Relaxed structures from a DFT study of the reaction N2H4* → NH2NH* + H* on Mo(110) precovered with 7.1 NH per nm²

They can include metastable forms and reference structures, such as a clean host or a free molecule. Learned potentials proposed many of the starting structures, and made any amorphous part.

A slab (H8Mo64N8), relaxed in rev-vdW-DF2 with the first 32 atoms held:
80
Lattice="10.9074 0 0 -3.6358 10.2836 0 0 0 22.5" pbc="T T F"
Mo 0 0 6
Mo 2.727 0 6
Mo 5.454 0 6
Mo 8.181 0 6
Mo -0.909 2.571 6
Mo 1.818 2.571 6
Mo 4.545 2.571 6
Mo 7.272 2.571 6
Mo -1.818 5.142 6
Mo 0.909 5.142 6
Mo 3.636 5.142 6
Mo 6.363 5.142 6
Mo -2.727 7.713 6
Mo 0 7.713 6
Mo 2.727 7.713 6
Mo 5.454 7.713 6
Mo 0.909 1.285 8.226
Mo 3.636 1.285 8.226
Mo 6.363 1.285 8.226
Mo 9.089 1.285 8.226
Mo 0 3.856 8.226
Mo 2.727 3.856 8.226
Mo 5.454 3.856 8.226
Mo 8.181 3.856 8.226
Mo -0.909 6.427 8.226
Mo 1.818 6.427 8.226
Mo 4.545 6.427 8.226
Mo 7.272 6.427 8.226
Mo -1.818 8.998 8.226
Mo 0.909 8.998 8.226
Mo 3.636 8.998 8.226
Mo 6.363 8.998 8.226
Mo -0.91 2.59 10.433
Mo 0.904 5.143 10.385
Mo 2.72 7.694 10.405
Mo 5.416 7.74 10.428
Mo 4.554 10.271 10.382
Mo 2.699 0.006 10.516
Mo 5.441 0.002 10.48
Mo 1.812 2.572 10.487
Mo 4.531 2.604 10.511
Mo 7.27 2.588 10.471
Mo 9.074 5.15 10.461
Mo 3.641 5.168 10.497
Mo 6.347 5.178 10.467
Mo -0.012 7.711 10.466
Mo 8.143 7.722 10.457
Mo 7.258 10.279 10.51
Mo 6.373 1.278 12.604
Mo -0.088 3.987 12.625
Mo 1.63 6.375 12.621
Mo 7.247 6.439 12.56
Mo -0.967 6.452 12.612
Mo 3.721 9.093 12.642
Mo 8.953 1.307 12.657
Mo 5.432 3.805 12.737
Mo 2.559 3.874 12.715
Mo 8.146 3.857 12.656
Mo 4.451 6.438 12.7
Mo 1.054 8.947 12.661
Mo 6.444 9.038 12.727
Mo -1.689 9.053 12.731
Mo 3.632 1.277 12.801
Mo 0.791 1.433 12.792
N 2.771 7.636 13.813
N -0.889 2.59 13.904
N 4.067 4.806 13.923
N 5.157 2.145 13.98
N 2.274 2.252 14.018
N -0.22 9.839 13.999
N -3.06 9.946 13.961
N 5.026 9.996 13.984
H 2.763 7.628 14.841
H -0.911 2.631 14.929
H 3.972 4.799 14.945
H 5.154 2.162 15.006
H 2.255 2.294 15.045
H -0.273 9.856 15.024
H -3.1 10.008 14.985
H 5.042 10.035 15.01
